Relaxed structures from a DFT study of the gas-phase abstraction MoO2I2 + SiCl3 → MoO2I + SiCl3I

They can include metastable forms and fragments. Learned potentials proposed many of the starting structures.

A free molecule (3 Cl, 1 I and 1 Si atoms, singlet), relaxed in ωB97X-D3(BJ):
5
pbc="F F F"
Cl 0.642 1.565 -1.149
Si -0.017 -0.007 -0.06
Cl -2.033 -0.1 -0.193
Cl 0.771 -1.708 -0.817
I 0.638 0.251 2.219

An intermediate (3 Cl, 2 I, 1 Mo, 2 O and 1 Si atoms, doublet), relaxed in ωB97X-D3(BJ):
9
pbc="F F F"
Mo 0.848 0.128 -1.653
I -0.322 0.716 -3.939
I -1.616 -0.198 -0.525
O 1.699 -1.323 -1.689
O 1.58 1.434 -0.879
Cl -2.147 -0.924 2.946
Si -0.703 -0.189 1.754
Cl -0.266 1.706 2.227
Cl 0.926 -1.349 1.759

The reactants' complex (3 Cl, 2 I, 1 Mo, 2 O and 1 Si atoms, doublet), relaxed in ωB97X-D3(BJ):
9
pbc="F F F"
Mo 1.016 0.844 0.101
I 0.294 0.182 -2.35
I 2.933 2.416 -0.708
O -0.072 1.757 0.982
O 1.689 -0.368 1.034
Cl -2.814 -0.175 -0.659
Si -1.076 -0.889 0.087
Cl -0.671 -2.753 -0.583
Cl -1.299 -1.015 2.096
